Relaxed structures from a DFT study of interstitial F in amorphous InGaZnO4 (cooled at 3 K/ps)

They can include metastable forms and reference structures, such as a clean host or a free molecule. Learned potentials proposed many of the starting structures, and made any amorphous part.

A periodic cell (FGa24In24O96Zn24, charge -1), relaxed in r2SCAN:
169
Lattice="12.899 0 0 0 12.899 0 0 0 12.899" pbc="T T T"
O 11.218 3.397 0.057
O 5.562 6.641 0.235
O 1.755 2.929 0.334
O 5.212 3.926 0.279
O 8.15 8.451 0.325
O 10.864 8.654 0.344
O 2.275 7.793 0.527
O 0.196 5.294 0.768
O 8.663 11.066 0.777
Ga 9.497 7.326 0.876
Ga 6.523 5.202 1.028
Zn 2.048 0.996 1.08
O 6.905 1.692 1.134
Zn 3.564 3.608 1.203
In 4.394 8.373 1.151
Zn 1.437 9.603 1.205
O 3.27 10.239 1.206
In 8.454 0.247 1.308
In 9.601 4.213 1.278
Zn 10.361 10.174 1.388
Ga 5.239 1.114 1.493
In 12.816 3.356 1.482
O 5.182 12.156 1.508
Ga 11.571 0.204 1.707
O 8.273 6.039 1.734
In 1.711 6.226 1.799
Zn 7.567 9.645 1.884
O 3.635 1.814 2.041
O 0.17 1.298 2.091
O 10.141 1.222 2.211
F 10.602 7.006 2.425
Ga 3.682 11.495 2.429
O 2.758 4.644 2.548
O 11.281 11.46 2.498
O 5.827 9.088 2.584
O 2.197 12.527 2.745
O 11.285 4.063 2.789
O 5.93 5.166 2.799
O 3.383 7.36 2.852
O 8.568 3.6 2.96
O 9.231 9.454 2.998
O 1.165 9.597 3.09
O 8.01 12.219 3.176
O 0.71 6.8 3.541
O 5.596 1.388 3.602
Zn 11.914 5.674 3.64
Ga 1.037 0.739 3.699
In 7.782 5.474 3.745
Zn 10.096 2.463 3.751
Zn 7.144 2.536 3.858
In 4.113 5.594 3.858
Ga 2.01 8.175 3.989
In 9.703 11.302 4
Zn 6.292 12.472 3.998
Ga 3.821 1.985 4.146
Zn 10.065 8.141 4.139
O 4.595 11.301 4.067
O 1.905 2.227 4.179
Ga 5.085 9.404 4.229
In 0.156 10.487 4.64
O 12.685 12.615 4.566
O 4.069 3.653 4.923
O 3.464 8.919 4.935
O 8.614 1.906 5.028
O 8.466 7.005 4.96
O 11.06 9.895 5.035
O 11.26 6.893 5.091
O 7.18 4.079 5.228
O 11.362 2.148 5.273
Zn 1.868 3.795 5.406
O 12.881 4.564 5.359
O 6.369 9.239 5.508
Zn 3.369 11.945 5.543
O 2.368 5.801 5.628
O 5.193 6.271 5.556
O 0.964 8.587 5.71
O 3.647 0.904 5.763
O 6.975 12.35 5.812
O 9.977 12.436 5.82
Ga 11.603 0.448 5.892
In 0.341 6.592 5.941
Zn 5.53 4.223 6.046
Zn 6.745 7.393 5.986
O 1.586 11.212 6.096
Ga 8.404 0.509 6.17
Ga 11.631 3.64 6.282
Zn 9.784 6.466 6.352
Zn 8.405 3.389 6.541
O 10.051 4.563 6.606
In 2.616 9.38 6.839
Zn 11.004 9.469 6.884
In 6.282 10.775 6.895
O 4.182 10.891 6.982
O 1.867 2.942 7.241
In 3.693 6.032 7.182
Ga 3.072 1.565 7.411
O 12.517 0.527 7.461
O 7.915 1.546 7.632
O 10.263 7.906 7.74
O 7.411 6.942 7.752
O 5.24 4.716 7.857
O 3.569 7.906 7.937
O 0.084 6.258 8.001
O 11.876 10.684 8.016
O 11.897 3.399 8.133
In 0.832 11.855 8.052
O 7.8 10.198 8.173
O 4.574 2.112 8.359
O 8.263 4.07 8.472
O 2.685 0.142 8.643
Zn 6.195 1.083 8.584
In 0.913 4.363 8.593
O 5.787 12.108 8.714
Zn 10.301 4.53 8.75
In 8.516 8.277 8.834
O 2.221 10.385 8.78
Ga 3.982 11.382 8.838
Zn 11.746 1.551 8.882
O 2.884 5.027 8.902
In 6.728 5.482 9.125
Zn 11.747 7.248 9.142
Ga 8.562 2.42 9.331
Ga 4.214 3.718 9.251
O 5.086 9.797 9.392
O 9.926 1.159 9.591
Ga 4.206 8.214 9.628
Ga 6.757 10.619 9.705
Ga 11.34 10.718 9.778
O 10.746 5.837 10.095
O 11.526 8.923 10.233
O 7.16 1.628 10.252
O 5.301 6.918 10.297
O 0.128 11.608 10.26
O 3.012 2.801 10.527
O 5.619 4.115 10.464
O 7.774 9.152 10.539
O 9.579 3.53 10.64
O 0.466 4.285 10.647
O 7.958 6.419 10.595
O 9.85 11.261 10.632
O 12.51 1.561 10.653
O 2.735 8.415 10.74
Zn 8.606 12.846 10.748
O 3.664 11.599 10.817
In 3.274 0.806 10.892
In 1.894 10.365 10.899
O 7.053 11.619 11.238
Ga 9.031 5.158 11.334
O 0.157 7.114 11.492
Ga 0.092 0.062 11.572
In 10.638 1.863 11.646
Ga 1.918 3.808 11.616
Zn 4.739 5.397 11.701
Ga 1.98 7.083 11.739
In 11.98 5.286 11.83
In 6.688 7.842 11.776
Zn 8.689 10.274 11.918
In 6.546 2.557 12.046
O 2.796 5.443 11.952
Ga 12.144 8.665 11.953
O 1.793 0.11 12.26
O 4.904 0.899 12.273
O 8.875 1.048 12.331
O 0.543 9.912 12.434
In 5.242 11.497 12.359
O 5.408 9.409 12.489
O 7.841 4.265 12.707
O 10.11 5.872 12.734
O 11.633 0.087 12.785

A periodic cell (FGa24In24O96Zn24, charge -1), relaxed in HSE06:
169
Lattice="12.899 0 0 0 12.899 0 0 0 12.899" pbc="T T T"
O 11.208 3.4 0.054
O 5.576 6.645 0.237
O 1.751 2.942 0.331
O 5.225 3.932 0.281
O 8.154 8.443 0.312
O 10.858 8.667 0.327
O 2.297 7.769 0.539
O 0.21 5.284 0.768
O 8.656 11.063 0.766
Ga 9.506 7.325 0.859
Ga 6.535 5.206 1.028
Zn 2.046 1.011 1.077
O 6.905 1.66 1.095
Zn 3.566 3.603 1.198
In 4.408 8.371 1.169
Zn 1.449 9.589 1.215
In 8.463 0.24 1.299
In 9.606 4.221 1.284
O 3.276 10.204 1.264
Zn 10.351 10.181 1.39
Ga 5.239 1.104 1.471
In 12.802 3.355 1.462
O 5.16 12.153 1.474
Ga 11.57 0.216 1.704
O 8.288 6.036 1.732
In 1.714 6.22 1.808
Zn 7.575 9.635 1.88
O 3.649 1.812 2.028
O 0.167 1.312 2.094
O 10.138 1.224 2.205
F 10.605 7.031 2.413
Ga 3.688 11.501 2.43
O 2.792 4.666 2.535
O 11.265 11.48 2.495
O 5.834 9.082 2.595
O 2.204 12.533 2.737
O 11.289 4.071 2.771
O 5.948 5.187 2.799
O 3.388 7.363 2.87
O 8.573 3.61 2.961
O 9.233 9.473 3.01
O 1.125 9.58 3.098
O 8.024 12.231 3.168
O 0.727 6.787 3.543
O 5.601 1.396 3.595
Zn 11.927 5.67 3.646
Ga 1.046 0.743 3.688
In 7.793 5.475 3.738
Zn 10.088 2.456 3.75
In 4.129 5.597 3.85
Zn 7.144 2.554 3.875
Ga 2.008 8.18 3.989
In 9.709 11.316 3.991
Zn 6.309 12.488 4
Ga 3.831 1.989 4.149
Zn 10.072 8.149 4.135
O 4.608 11.313 4.06
O 1.921 2.222 4.175
Ga 5.083 9.415 4.229
O 12.708 12.618 4.57
In 0.162 10.485 4.652
O 4.082 3.658 4.912
O 3.452 8.954 4.922
O 8.608 1.917 5.044
O 8.465 6.996 4.957
O 11.071 9.915 5.041
O 11.272 6.901 5.09
O 7.184 4.099 5.233
O 11.352 2.152 5.284
Zn 1.864 3.788 5.414
O 12.87 4.566 5.362
O 6.347 9.242 5.521
Zn 3.373 11.941 5.545
O 5.173 6.279 5.556
O 2.358 5.784 5.656
O 0.979 8.571 5.717
O 3.639 0.904 5.762
O 6.993 12.342 5.812
O 9.98 12.452 5.8
Ga 11.612 0.451 5.883
In 0.35 6.585 5.945
Zn 5.529 4.247 6.044
Zn 6.738 7.392 5.984
O 1.583 11.2 6.101
Ga 8.408 0.516 6.176
Ga 11.626 3.644 6.29
Zn 9.798 6.468 6.34
Zn 8.402 3.399 6.551
O 10.055 4.569 6.626
In 2.623 9.377 6.834
Zn 10.998 9.485 6.888
In 6.271 10.789 6.887
O 4.18 10.887 6.986
O 1.856 2.931 7.247
In 3.685 6.032 7.188
Ga 3.07 1.564 7.412
O 12.503 0.503 7.463
O 7.912 1.537 7.643
O 10.239 7.924 7.743
O 7.381 6.948 7.765
O 5.234 4.733 7.861
O 3.554 7.902 7.938
O 0.073 6.244 7.993
O 11.886 10.679 8.027
In 0.832 11.848 8.046
O 11.9 3.392 8.133
O 7.77 10.202 8.166
O 4.57 2.122 8.348
O 8.255 4.064 8.483
O 2.685 0.137 8.636
Zn 6.188 1.084 8.601
In 0.906 4.362 8.594
O 5.771 12.106 8.713
Zn 10.303 4.517 8.771
In 8.483 8.296 8.801
O 2.216 10.388 8.773
Ga 3.97 11.386 8.838
Zn 11.736 1.543 8.878
O 2.873 5.01 8.886
In 6.723 5.479 9.132
Zn 11.734 7.241 9.14
Ga 4.207 3.718 9.247
Ga 8.549 2.416 9.342
O 5.064 9.803 9.401
O 9.913 1.161 9.594
Ga 4.194 8.214 9.627
Ga 6.736 10.613 9.699
Ga 11.362 10.703 9.786
O 10.755 5.831 10.106
O 11.578 8.918 10.235
O 7.146 1.649 10.268
O 5.296 6.934 10.302
O 0.137 11.606 10.268
O 3.01 2.789 10.526
O 5.602 4.126 10.459
O 7.758 9.135 10.518
O 9.578 3.529 10.641
O 0.466 4.284 10.646
O 7.935 6.388 10.616
O 9.859 11.225 10.621
O 12.487 1.551 10.652
O 2.72 8.409 10.734
O 3.647 11.598 10.824
Zn 8.637 12.822 10.752
In 3.268 0.803 10.901
In 1.89 10.352 10.881
O 7.05 11.61 11.221
Ga 9.023 5.145 11.35
O 0.163 7.105 11.53
Ga 0.093 0.066 11.57
In 10.636 1.87 11.644
Ga 1.921 3.808 11.607
Zn 4.742 5.41 11.704
In 11.987 5.287 11.832
Ga 1.985 7.081 11.752
In 6.682 7.845 11.772
O 2.798 5.44 11.931
Zn 8.686 10.254 11.909
In 6.525 2.569 12.046
Ga 12.159 8.662 11.961
O 1.789 0.137 12.254
O 4.899 0.896 12.254
O 8.912 1.013 12.329
In 5.248 11.494 12.338
O 0.571 9.895 12.431
O 5.409 9.412 12.503
O 7.849 4.252 12.723
O 10.114 5.866 12.733
O 11.651 0.092 12.791
